Relaxed structures from a DFT study of the reaction Pb (adatom) + Si (top layer) → Pb (top layer) + Si (adatom) (incorporation of an adatom) on clean Si(001)-2×1, strained by −1.5% in its plane

They can include metastable forms and reference structures, such as a clean host or a free molecule. Learned potentials proposed many of the starting structures, and made any amorphous part.

A slab (H32PbSi112), relaxed in r2SCAN+rVV10 with the first 64 atoms held:
145
Lattice="15.1441 0 0 0 15.1441 0 0 0 25" pbc="T T F"
H 1.893 0.771 6
H 5.679 0.771 6
H 9.465 0.771 6
H 13.251 0.771 6
H 1.893 3.015 6
H 5.679 3.015 6
H 9.465 3.015 6
H 13.251 3.015 6
H 1.893 4.557 6
H 5.679 4.557 6
H 9.465 4.557 6
H 13.251 4.557 6
H 1.893 6.801 6
H 5.679 6.801 6
H 9.465 6.801 6
H 13.251 6.801 6
H 1.893 8.343 6
H 5.679 8.343 6
H 9.465 8.343 6
H 13.251 8.343 6
H 1.893 10.587 6
H 5.679 10.587 6
H 9.465 10.587 6
H 13.251 10.587 6
H 1.893 12.129 6
H 5.679 12.129 6
H 9.465 12.129 6
H 13.251 12.129 6
H 1.893 14.373 6
H 5.679 14.373 6
H 9.465 14.373 6
H 13.251 14.373 6
Si 1.893 1.893 6.98
Si 5.679 1.893 6.98
Si 9.465 1.893 6.98
Si 13.251 1.893 6.98
Si 1.893 5.679 6.98
Si 5.679 5.679 6.98
Si 9.465 5.679 6.98
Si 13.251 5.679 6.98
Si 1.893 9.465 6.98
Si 5.679 9.465 6.98
Si 9.465 9.465 6.98
Si 13.251 9.465 6.98
Si 1.893 13.251 6.98
Si 5.679 13.251 6.98
Si 9.465 13.251 6.98
Si 13.251 13.251 6.98
Si 0 1.893 8.354
Si 3.786 1.893 8.354
Si 7.572 1.893 8.354
Si 11.358 1.893 8.354
Si 0 5.679 8.354
Si 3.786 5.679 8.354
Si 7.572 5.679 8.354
Si 11.358 5.679 8.354
Si 0 9.465 8.354
Si 3.786 9.465 8.354
Si 7.572 9.465 8.354
Si 11.358 9.465 8.354
Si 0 13.251 8.354
Si 3.786 13.251 8.354
Si 7.572 13.251 8.354
Si 11.358 13.251 8.354
Si 3.841 0.001 9.733
Si 7.547 0.003 9.734
Si 11.424 0.001 9.728
Si 15.137 0.002 9.738
Si 3.798 3.786 9.725
Si 7.512 3.781 9.715
Si 11.376 3.783 9.722
Si 15.075 3.783 9.724
Si 3.84 7.573 9.72
Si 7.561 7.578 9.714
Si 11.419 7.574 9.723
Si 15.114 7.577 9.72
Si 3.804 11.354 9.728
Si 7.512 11.359 9.723
Si 11.381 11.358 9.726
Si 15.093 11.353 9.735
Si 1.925 0.011 11.037
Si 9.493 0.003 11.003
Si 1.857 3.749 11.003
Si 9.437 3.778 10.992
Si 1.905 7.567 10.993
Si 9.491 7.574 11
Si 1.877 11.341 11.026
Si 9.442 11.36 11
Si 5.697 0.016 11.207
Si 13.283 0.005 11.2
Si 5.659 3.765 11.172
Si 13.215 3.776 11.192
Si 5.712 7.592 11.163
Si 13.272 7.572 11.193
Si 5.654 11.371 11.189
Si 13.227 11.361 11.197
Si 1.811 5.666 12.298
Si 9.458 5.673 12.329
Si 9.472 9.467 12.346
Si 9.47 13.252 12.346
Si 1.922 1.896 12.403
Si 9.463 1.897 12.354
Si 1.91 9.43 12.376
Si 1.901 13.24 12.359
Si 5.69 5.686 12.532
Si 5.645 1.906 12.643
Si 13.263 1.894 12.628
Si 13.224 5.674 12.6
Si 5.702 9.475 12.597
Si 13.25 9.465 12.615
Si 5.679 13.259 12.615
Si 13.262 13.253 12.62
Si 3.658 5.677 13.695
Si 11.261 1.789 13.897
Si 0.106 2.022 13.916
Si 7.653 2.014 13.883
Si 0.058 5.513 13.88
Si 7.647 5.579 13.853
Si 11.238 5.785 13.881
Si 3.737 9.389 13.9
Si 11.261 9.353 13.896
Si 0.093 9.579 13.907
Si 7.676 9.595 13.888
Si 0.11 13.152 13.896
Si 7.673 13.151 13.885
Si 3.7 13.386 13.905
Si 11.267 13.366 13.889
Si 3.669 1.897 13.961
Si 0.997 0.02 14.64
Si 8.558 0.016 14.629
Si 10.345 3.786 14.643
Si 0.892 7.528 14.6
Si 8.54 7.578 14.619
Si 2.81 11.386 14.649
Si 10.373 11.363 14.631
Si 3.004 3.855 15.112
Si 3.164 7.492 15.191
Si 3.208 0.034 15.369
Si 10.772 0.003 15.385
Si 0.594 3.801 15.422
Si 8.105 3.808 15.372
Si 10.755 7.565 15.381
Si 0.593 11.365 15.39
Si 8.156 11.373 15.39
Pb 4.759 5.485 16.419

A slab (H32PbSi112), relaxed in r2SCAN+rVV10 with the first 64 atoms held:
145
Lattice="15.1441 0 0 0 15.1441 0 0 0 25" pbc="T T F"
H 1.893 0.771 6
H 5.679 0.771 6
H 9.465 0.771 6
H 13.251 0.771 6
H 1.893 3.015 6
H 5.679 3.015 6
H 9.465 3.015 6
H 13.251 3.015 6
H 1.893 4.557 6
H 5.679 4.557 6
H 9.465 4.557 6
H 13.251 4.557 6
H 1.893 6.801 6
H 5.679 6.801 6
H 9.465 6.801 6
H 13.251 6.801 6
H 1.893 8.343 6
H 5.679 8.343 6
H 9.465 8.343 6
H 13.251 8.343 6
H 1.893 10.587 6
H 5.679 10.587 6
H 9.465 10.587 6
H 13.251 10.587 6
H 1.893 12.129 6
H 5.679 12.129 6
H 9.465 12.129 6
H 13.251 12.129 6
H 1.893 14.373 6
H 5.679 14.373 6
H 9.465 14.373 6
H 13.251 14.373 6
Si 1.893 1.893 6.98
Si 5.679 1.893 6.98
Si 9.465 1.893 6.98
Si 13.251 1.893 6.98
Si 1.893 5.679 6.98
Si 5.679 5.679 6.98
Si 9.465 5.679 6.98
Si 13.251 5.679 6.98
Si 1.893 9.465 6.98
Si 5.679 9.465 6.98
Si 9.465 9.465 6.98
Si 13.251 9.465 6.98
Si 1.893 13.251 6.98
Si 5.679 13.251 6.98
Si 9.465 13.251 6.98
Si 13.251 13.251 6.98
Si 0 1.893 8.354
Si 3.786 1.893 8.354
Si 7.572 1.893 8.354
Si 11.358 1.893 8.354
Si 0 5.679 8.354
Si 3.786 5.679 8.354
Si 7.572 5.679 8.354
Si 11.358 5.679 8.354
Si 0 9.465 8.354
Si 3.786 9.465 8.354
Si 7.572 9.465 8.354
Si 11.358 9.465 8.354
Si 0 13.251 8.354
Si 3.786 13.251 8.354
Si 7.572 13.251 8.354
Si 11.358 13.251 8.354
Si 3.851 0.001 9.729
Si 7.565 0.002 9.738
Si 11.413 0.001 9.733
Si 15.12 0.003 9.734
Si 3.804 3.783 9.721
Si 7.503 3.783 9.725
Si 11.37 3.786 9.726
Si 15.085 3.78 9.715
Si 3.846 7.574 9.724
Si 7.541 7.576 9.72
Si 11.41 7.573 9.72
Si 15.132 7.577 9.714
Si 3.809 11.358 9.726
Si 7.522 11.354 9.735
Si 11.376 11.354 9.728
Si 15.085 11.36 9.723
Si 1.92 0.003 11.005
Si 9.497 0.01 11.036
Si 9.429 3.75 11.004
Si 1.866 3.779 10.993
Si 1.918 7.575 11.001
Si 9.476 7.566 10.995
Si 9.45 11.34 11.027
Si 1.87 11.361 11.001
Si 5.711 0.005 11.201
Si 13.269 0.016 11.206
Si 5.643 3.775 11.193
Si 13.231 3.765 11.172
Si 5.7 7.572 11.194
Si 13.283 7.591 11.162
Si 5.656 11.362 11.197
Si 13.226 11.371 11.188
Si 1.886 5.673 12.331
Si 9.378 5.666 12.301
Si 1.9 9.468 12.347
Si 1.898 13.253 12.349
Si 1.89 1.898 12.354
Si 9.492 1.895 12.404
Si 9.481 9.429 12.378
Si 9.475 13.239 12.36
Si 13.262 5.684 12.532
Si 5.691 1.894 12.63
Si 13.217 1.905 12.643
Si 5.651 5.673 12.6
Si 5.679 9.467 12.615
Si 13.274 9.474 12.595
Si 5.69 13.254 12.621
Si 13.252 13.259 12.613
Si 11.23 5.674 13.692
Si 3.687 1.789 13.899
Si 0.08 2.013 13.884
Si 7.678 2.025 13.919
Si 7.627 5.514 13.885
Si 0.075 5.578 13.855
Si 3.666 5.785 13.883
Si 3.689 9.357 13.896
Si 11.309 9.389 13.9
Si 0.103 9.594 13.887
Si 7.665 9.584 13.908
Si 0.099 13.148 13.887
Si 7.685 13.154 13.896
Si 3.695 13.366 13.893
Si 11.273 13.387 13.905
Si 11.241 1.895 13.961
Si 0.982 0.013 14.633
Si 8.574 0.023 14.64
Si 2.773 3.787 14.648
Si 8.456 7.53 14.602
Si 0.969 7.577 14.618
Si 2.796 11.365 14.635
Si 10.388 11.386 14.654
Si 10.571 3.854 15.108
Si 10.73 7.491 15.185
Si 3.198 0.004 15.388
Si 10.784 0.033 15.374
Si 0.533 3.806 15.374
Si 8.161 3.801 15.431
Si 3.184 7.566 15.38
Si 0.577 11.37 15.394
Si 8.168 11.369 15.392
Pb 12.316 5.489 16.424

A slab (H32PbSi112), relaxed in r2SCAN+rVV10 with the first 64 atoms held:
145
Lattice="15.1441 0 0 0 15.1441 0 0 0 25" pbc="T T F"
H 1.893 0.771 6
H 5.679 0.771 6
H 9.465 0.771 6
H 13.251 0.771 6
H 1.893 3.015 6
H 5.679 3.015 6
H 9.465 3.015 6
H 13.251 3.015 6
H 1.893 4.557 6
H 5.679 4.557 6
H 9.465 4.557 6
H 13.251 4.557 6
H 1.893 6.801 6
H 5.679 6.801 6
H 9.465 6.801 6
H 13.251 6.801 6
H 1.893 8.343 6
H 5.679 8.343 6
H 9.465 8.343 6
H 13.251 8.343 6
H 1.893 10.587 6
H 5.679 10.587 6
H 9.465 10.587 6
H 13.251 10.587 6
H 1.893 12.129 6
H 5.679 12.129 6
H 9.465 12.129 6
H 13.251 12.129 6
H 1.893 14.373 6
H 5.679 14.373 6
H 9.465 14.373 6
H 13.251 14.373 6
Si 1.893 1.893 6.98
Si 5.679 1.893 6.98
Si 9.465 1.893 6.98
Si 13.251 1.893 6.98
Si 1.893 5.679 6.98
Si 5.679 5.679 6.98
Si 9.465 5.679 6.98
Si 13.251 5.679 6.98
Si 1.893 9.465 6.98
Si 5.679 9.465 6.98
Si 9.465 9.465 6.98
Si 13.251 9.465 6.98
Si 1.893 13.251 6.98
Si 5.679 13.251 6.98
Si 9.465 13.251 6.98
Si 13.251 13.251 6.98
Si 0 1.893 8.354
Si 3.786 1.893 8.354
Si 7.572 1.893 8.354
Si 11.358 1.893 8.354
Si 0 5.679 8.354
Si 3.786 5.679 8.354
Si 7.572 5.679 8.354
Si 11.358 5.679 8.354
Si 0 9.465 8.354
Si 3.786 9.465 8.354
Si 7.572 9.465 8.354
Si 11.358 9.465 8.354
Si 0 13.251 8.354
Si 3.786 13.251 8.354
Si 7.572 13.251 8.354
Si 11.358 13.251 8.354
Si 3.841 -0.001 9.733
Si 11.423 -0.001 9.729
Si 3.804 3.79 9.728
Si 7.513 3.785 9.723
Si 11.381 3.786 9.726
Si 15.093 3.791 9.735
Si 3.838 7.571 9.72
Si 7.56 7.566 9.714
Si 11.418 7.57 9.723
Si 15.114 7.568 9.72
Si 3.798 11.358 9.725
Si 7.513 11.364 9.715
Si 11.376 11.361 9.721
Si 15.075 11.362 9.725
Si 7.548 15.141 9.734
Si 15.136 15.142 9.738
Si 1.877 3.804 11.027
Si 9.442 3.78 11.001
Si 1.905 7.578 10.995
Si 9.49 7.566 11.001
Si 1.857 11.394 11.004
Si 9.438 11.362 10.993
Si 1.925 15.134 11.036
Si 9.492 15.137 11.006
Si 5.654 3.774 11.188
Si 13.227 3.782 11.198
Si 5.711 7.553 11.163
Si 13.272 7.572 11.194
Si 5.66 11.38 11.172
Si 13.215 11.369 11.192
Si 5.697 15.128 11.206
Si 13.282 15.139 11.2
Si 9.468 1.888 12.349
Si 9.473 5.673 12.347
Si 1.807 9.479 12.301
Si 9.457 9.468 12.329
Si 1.902 1.905 12.359
Si 1.908 5.715 12.378
Si 1.921 13.249 12.402
Si 9.463 13.242 12.356
Si 5.69 9.461 12.531
Si 5.679 1.886 12.613
Si 13.262 1.89 12.62
Si 5.702 5.67 12.597
Si 13.251 5.678 12.615
Si 13.224 9.471 12.598
Si 5.645 13.239 12.642
Si 13.263 13.25 12.63
Si 3.658 9.473 13.694
Si 3.7 1.762 13.905
Si 11.266 1.782 13.891
Si 0.111 1.99 13.896
Si 7.67 1.995 13.887
Si 7.676 5.549 13.888
Si 0.093 5.561 13.909
Si 3.737 5.759 13.901
Si 11.262 5.793 13.896
Si 11.237 9.365 13.88
Si 0.055 9.63 13.883
Si 7.646 9.566 13.853
Si 0.107 13.12 13.917
Si 7.653 13.13 13.883
Si 11.261 13.359 13.902
Si 3.669 13.25 13.96
Si 10.372 3.785 14.636
Si 0.886 7.614 14.603
Si 8.543 7.567 14.616
Si 10.346 11.363 14.65
Si 1.002 15.122 14.641
Si 8.554 15.131 14.631
Si 2.812 3.763 14.654
Si 2.998 11.294 15.11
Si 3.16 7.656 15.186
Si 10.767 0.002 15.387
Si 0.594 3.775 15.391
Si 8.152 3.773 15.395
Si 10.756 7.584 15.378
Si 0.588 11.343 15.428
Si 8.103 11.336 15.373
Si 3.212 15.114 15.372
Pb 4.749 9.664 16.423

A slab (H32PbSi112), relaxed in r2SCAN+rVV10 with the first 64 atoms held:
145
Lattice="15.1441 0 0 0 15.1441 0 0 0 25" pbc="T T F"
H 1.893 0.771 6
H 5.679 0.771 6
H 9.465 0.771 6
H 13.251 0.771 6
H 1.893 3.015 6
H 5.679 3.015 6
H 9.465 3.015 6
H 13.251 3.015 6
H 1.893 4.557 6
H 5.679 4.557 6
H 9.465 4.557 6
H 13.251 4.557 6
H 1.893 6.801 6
H 5.679 6.801 6
H 9.465 6.801 6
H 13.251 6.801 6
H 1.893 8.343 6
H 5.679 8.343 6
H 9.465 8.343 6
H 13.251 8.343 6
H 1.893 10.587 6
H 5.679 10.587 6
H 9.465 10.587 6
H 13.251 10.587 6
H 1.893 12.129 6
H 5.679 12.129 6
H 9.465 12.129 6
H 13.251 12.129 6
H 1.893 14.373 6
H 5.679 14.373 6
H 9.465 14.373 6
H 13.251 14.373 6
Si 1.893 1.893 6.98
Si 5.679 1.893 6.98
Si 9.465 1.893 6.98
Si 13.251 1.893 6.98
Si 1.893 5.679 6.98
Si 5.679 5.679 6.98
Si 9.465 5.679 6.98
Si 13.251 5.679 6.98
Si 1.893 9.465 6.98
Si 5.679 9.465 6.98
Si 9.465 9.465 6.98
Si 13.251 9.465 6.98
Si 1.893 13.251 6.98
Si 5.679 13.251 6.98
Si 9.465 13.251 6.98
Si 13.251 13.251 6.98
Si 0 1.893 8.354
Si 3.786 1.893 8.354
Si 7.572 1.893 8.354
Si 11.358 1.893 8.354
Si 0 5.679 8.354
Si 3.786 5.679 8.354
Si 7.572 5.679 8.354
Si 11.358 5.679 8.354
Si 0 9.465 8.354
Si 3.786 9.465 8.354
Si 7.572 9.465 8.354
Si 11.358 9.465 8.354
Si 0 13.251 8.354
Si 3.786 13.251 8.354
Si 7.572 13.251 8.354
Si 11.358 13.251 8.354
Si 7.558 -0.001 9.729
Si 15.125 0 9.728
Si 3.803 3.783 9.723
Si 7.52 3.791 9.737
Si 11.369 3.794 9.737
Si 15.075 3.789 9.73
Si 3.841 7.567 9.718
Si 7.547 7.562 9.716
Si 11.425 7.566 9.718
Si 15.128 7.567 9.719
Si 3.8 11.362 9.724
Si 7.51 11.365 9.721
Si 11.381 11.366 9.722
Si 15.083 11.363 9.723
Si 3.856 15.139 9.733
Si 11.413 15.141 9.734
Si 1.865 3.781 11
Si 9.442 3.815 11.043
Si 1.917 7.572 11
Si 9.489 7.561 10.977
Si 1.864 11.357 11.004
Si 9.44 11.404 10.988
Si 1.923 15.141 11.002
Si 9.483 15.136 11.022
Si 13.278 0 11.197
Si 5.649 3.764 11.191
Si 13.215 3.796 11.207
Si 5.699 7.552 11.175
Si 13.285 7.566 11.181
Si 5.648 11.363 11.183
Si 13.229 11.373 11.19
Si 5.72 15.121 11.209
Si 9.479 9.477 12.241
Si 1.898 1.89 12.349
Si 9.475 1.898 12.347
Si 1.892 5.676 12.34
Si 1.891 9.462 12.349
Si 9.483 5.725 12.415
Si 1.901 13.25 12.352
Si 9.489 13.256 12.403
Si 5.686 1.874 12.619
Si 13.255 1.897 12.613
Si 5.661 5.658 12.601
Si 13.249 5.695 12.634
Si 5.648 9.455 12.561
Si 13.263 9.46 12.572
Si 5.707 13.226 12.648
Si 13.244 13.261 12.63
Si 7.67 9.512 13.736
Si 11.237 9.46 13.743
Si 3.694 1.773 13.895
Si 11.266 1.798 13.889
Si 7.689 1.938 13.883
Si 0.101 2.002 13.891
Si 7.622 5.496 13.918
Si 0.105 5.566 13.89
Si 3.681 5.787 13.887
Si 3.691 9.35 13.885
Si 0.086 9.577 13.885
Si 0.098 13.136 13.89
Si 11.259 13.345 13.924
Si 3.699 13.358 13.896
Si 11.29 5.825 13.987
Si 7.696 13.095 13.972
Si 8.487 7.518 14.537
Si 2.798 3.779 14.633
Si 0.991 7.577 14.623
Si 2.8 11.355 14.632
Si 0.991 15.138 14.633
Si 10.379 3.801 14.655
Si 8.619 15.1 14.671
Si 10.76 11.338 15.018
Si 8.334 11.199 15.222
Si 10.7 7.742 15.287
Si 10.83 0.015 15.397
Si 8.159 3.722 15.383
Si 0.584 3.783 15.39
Si 3.205 7.572 15.386
Si 0.582 11.353 15.388
Si 3.207 15.138 15.393
Pb 9.965 10.045 17.282

A slab (H32PbSi112), relaxed in r2SCAN+rVV10 with the first 64 atoms held:
145
Lattice="15.1441 0 0 0 15.1441 0 0 0 25" pbc="T T F"
H 1.893 0.771 6
H 5.679 0.771 6
H 9.465 0.771 6
H 13.251 0.771 6
H 1.893 3.015 6
H 5.679 3.015 6
H 9.465 3.015 6
H 13.251 3.015 6
H 1.893 4.557 6
H 5.679 4.557 6
H 9.465 4.557 6
H 13.251 4.557 6
H 1.893 6.801 6
H 5.679 6.801 6
H 9.465 6.801 6
H 13.251 6.801 6
H 1.893 8.343 6
H 5.679 8.343 6
H 9.465 8.343 6
H 13.251 8.343 6
H 1.893 10.587 6
H 5.679 10.587 6
H 9.465 10.587 6
H 13.251 10.587 6
H 1.893 12.129 6
H 5.679 12.129 6
H 9.465 12.129 6
H 13.251 12.129 6
H 1.893 14.373 6
H 5.679 14.373 6
H 9.465 14.373 6
H 13.251 14.373 6
Si 1.893 1.893 6.98
Si 5.679 1.893 6.98
Si 9.465 1.893 6.98
Si 13.251 1.893 6.98
Si 1.893 5.679 6.98
Si 5.679 5.679 6.98
Si 9.465 5.679 6.98
Si 13.251 5.679 6.98
Si 1.893 9.465 6.98
Si 5.679 9.465 6.98
Si 9.465 9.465 6.98
Si 13.251 9.465 6.98
Si 1.893 13.251 6.98
Si 5.679 13.251 6.98
Si 9.465 13.251 6.98
Si 13.251 13.251 6.98
Si 0 1.893 8.354
Si 3.786 1.893 8.354
Si 7.572 1.893 8.354
Si 11.358 1.893 8.354
Si 0 5.679 8.354
Si 3.786 5.679 8.354
Si 7.572 5.679 8.354
Si 11.358 5.679 8.354
Si 0 9.465 8.354
Si 3.786 9.465 8.354
Si 7.572 9.465 8.354
Si 11.358 9.465 8.354
Si 0 13.251 8.354
Si 3.786 13.251 8.354
Si 7.572 13.251 8.354
Si 11.358 13.251 8.354
Si 3.858 0.005 9.732
Si 7.558 0.001 9.729
Si 11.414 0.003 9.734
Si 15.126 0 9.728
Si 3.799 3.782 9.723
Si 7.509 3.779 9.72
Si 11.381 3.778 9.722
Si 15.082 3.782 9.723
Si 3.842 7.578 9.718
Si 7.547 7.583 9.715
Si 11.426 7.578 9.717
Si 15.129 7.577 9.719
Si 11.369 11.349 9.738
Si 3.802 11.361 9.723
Si 7.52 11.353 9.738
Si 15.075 11.355 9.729
Si 1.924 0.002 11.002
Si 9.485 0.004 11.021
Si 9.438 3.729 10.986
Si 1.863 3.786 11.003
Si 1.918 7.572 11
Si 9.488 7.578 10.974
Si 9.44 11.321 11.045
Si 1.864 11.363 11
Si 5.721 0.026 11.209
Si 13.279 0 11.198
Si 5.648 3.782 11.182
Si 13.229 3.771 11.19
Si 5.699 7.594 11.175
Si 13.285 7.577 11.181
Si 13.216 11.348 11.208
Si 5.649 11.382 11.19
Si 9.482 5.659 12.231
Si 1.901 1.893 12.35
Si 1.89 5.681 12.349
Si 1.892 9.467 12.339
Si 9.477 13.24 12.343
Si 1.898 13.254 12.35
Si 9.489 1.881 12.408
Si 9.486 9.408 12.419
Si 5.71 1.922 12.65
Si 13.243 1.884 12.631
Si 5.649 5.692 12.561
Si 13.264 5.683 12.574
Si 13.251 9.449 12.635
Si 5.663 9.49 12.599
Si 13.256 13.247 12.614
Si 5.687 13.274 12.619
Si 7.676 5.638 13.724
Si 11.234 5.678 13.738
Si 3.698 1.794 13.893
Si 11.26 1.8 13.929
Si 0.099 2.006 13.889
Si 0.087 5.565 13.887
Si 3.692 5.801 13.885
Si 3.682 9.365 13.884
Si 0.106 9.575 13.89
Si 7.619 9.66 13.923
Si 0.102 13.14 13.893
Si 7.692 13.219 13.876
Si 11.266 13.348 13.886
Si 3.696 13.379 13.896
Si 7.695 2.064 13.981
Si 11.293 9.321 13.99
Si 8.483 7.636 14.53
Si 0.993 0.004 14.632
Si 2.801 3.797 14.629
Si 0.994 7.565 14.624
Si 2.8 11.373 14.63
Si 8.62 0.06 14.67
Si 10.379 11.346 14.653
Si 10.76 3.808 15.025
Si 8.33 3.961 15.229
Si 10.695 7.398 15.279
Si 3.208 0.014 15.392
Si 0.584 3.788 15.387
Si 3.21 7.58 15.385
Si 0.586 11.359 15.39
Si 8.161 11.436 15.38
Si 10.83 15.128 15.399
Pb 9.985 5.12 17.28

A slab (H32PbSi112), relaxed in r2SCAN+rVV10 with the first 64 atoms held:
145
Lattice="15.1441 0 0 0 15.1441 0 0 0 25" pbc="T T F"
H 1.893 0.771 6
H 5.679 0.771 6
H 9.465 0.771 6
H 13.251 0.771 6
H 1.893 3.015 6
H 5.679 3.015 6
H 9.465 3.015 6
H 13.251 3.015 6
H 1.893 4.557 6
H 5.679 4.557 6
H 9.465 4.557 6
H 13.251 4.557 6
H 1.893 6.801 6
H 5.679 6.801 6
H 9.465 6.801 6
H 13.251 6.801 6
H 1.893 8.343 6
H 5.679 8.343 6
H 9.465 8.343 6
H 13.251 8.343 6
H 1.893 10.587 6
H 5.679 10.587 6
H 9.465 10.587 6
H 13.251 10.587 6
H 1.893 12.129 6
H 5.679 12.129 6
H 9.465 12.129 6
H 13.251 12.129 6
H 1.893 14.373 6
H 5.679 14.373 6
H 9.465 14.373 6
H 13.251 14.373 6
Si 1.893 1.893 6.98
Si 5.679 1.893 6.98
Si 9.465 1.893 6.98
Si 13.251 1.893 6.98
Si 1.893 5.679 6.98
Si 5.679 5.679 6.98
Si 9.465 5.679 6.98
Si 13.251 5.679 6.98
Si 1.893 9.465 6.98
Si 5.679 9.465 6.98
Si 9.465 9.465 6.98
Si 13.251 9.465 6.98
Si 1.893 13.251 6.98
Si 5.679 13.251 6.98
Si 9.465 13.251 6.98
Si 13.251 13.251 6.98
Si 0 1.893 8.354
Si 3.786 1.893 8.354
Si 7.572 1.893 8.354
Si 11.358 1.893 8.354
Si 0 5.679 8.354
Si 3.786 5.679 8.354
Si 7.572 5.679 8.354
Si 11.358 5.679 8.354
Si 0 9.465 8.354
Si 3.786 9.465 8.354
Si 7.572 9.465 8.354
Si 11.358 9.465 8.354
Si 0 13.251 8.354
Si 3.786 13.251 8.354
Si 7.572 13.251 8.354
Si 11.358 13.251 8.354
Si 3.856 0.003 9.729
Si 7.562 0.01 9.739
Si 11.411 0.005 9.738
Si 3.801 3.781 9.719
Si 7.504 3.78 9.717
Si 11.383 3.775 9.715
Si 15.088 3.78 9.718
Si 3.848 7.576 9.723
Si 7.549 7.581 9.722
Si 11.421 7.579 9.72
Si 15.131 7.576 9.723
Si 3.804 11.358 9.728
Si 7.516 11.355 9.734
Si 11.372 11.357 9.729
Si 15.073 11.352 9.732
Si 15.129 15.141 9.723
Si 9.49 0.04 11.046
Si 1.868 3.787 11
Si 9.441 3.782 10.974
Si 1.922 7.572 11.003
Si 9.491 7.632 10.986
Si 1.862 11.357 11.002
Si 9.446 11.355 11.022
Si 1.922 15.139 11
Si 5.715 0.011 11.208
Si 5.645 3.78 11.181
Si 13.231 3.763 11.175
Si 5.7 7.587 11.19
Si 13.283 7.575 11.182
Si 13.209 11.331 11.209
Si 5.651 11.358 11.198
Si 13.281 15.118 11.19
Si 9.448 5.702 12.229
Si 1.895 1.891 12.338
Si 1.894 5.677 12.35
Si 1.886 9.465 12.349
Si 9.454 13.264 12.341
Si 9.447 1.954 12.423
Si 9.443 9.478 12.411
Si 1.888 13.249 12.35
Si 5.68 1.91 12.636
Si 13.268 1.866 12.599
Si 5.665 5.675 12.573
Si 13.281 5.665 12.56
Si 5.687 9.474 12.631
Si 13.244 13.226 12.619
Si 5.675 13.256 12.614
Si 13.221 9.434 12.65
Si 7.695 5.679 13.735
Si 11.253 5.712 13.72
Si 11.315 1.69 13.927
Si 3.68 1.784 13.89
Si 0.105 1.991 13.883
Si 0.092 5.556 13.886
Si 3.699 5.793 13.888
Si 3.687 9.353 13.888
Si 0.088 9.563 13.892
Si 7.669 9.558 13.929
Si 0.09 13.122 13.897
Si 7.665 13.155 13.885
Si 11.237 13.276 13.874
Si 3.685 13.362 13.893
Si 7.638 2.038 13.993
Si 11.239 9.287 13.985
Si 10.453 3.713 14.531
Si 2.79 3.793 14.624
Si 0.985 7.559 14.63
Si 2.794 11.354 14.632
Si 0.988 15.127 14.629
Si 8.551 0.012 14.654
Si 10.311 11.291 14.67
Si 8.176 7.549 15.018
Si 10.605 7.387 15.23
Si 8.24 3.962 15.276
Si 3.201 0 15.39
Si 0.574 3.776 15.384
Si 3.202 7.57 15.386
Si 0.579 11.343 15.392
Si 8.101 11.374 15.399
Si 10.77 15.058 15.38
Pb 8.941 6.234 17.278
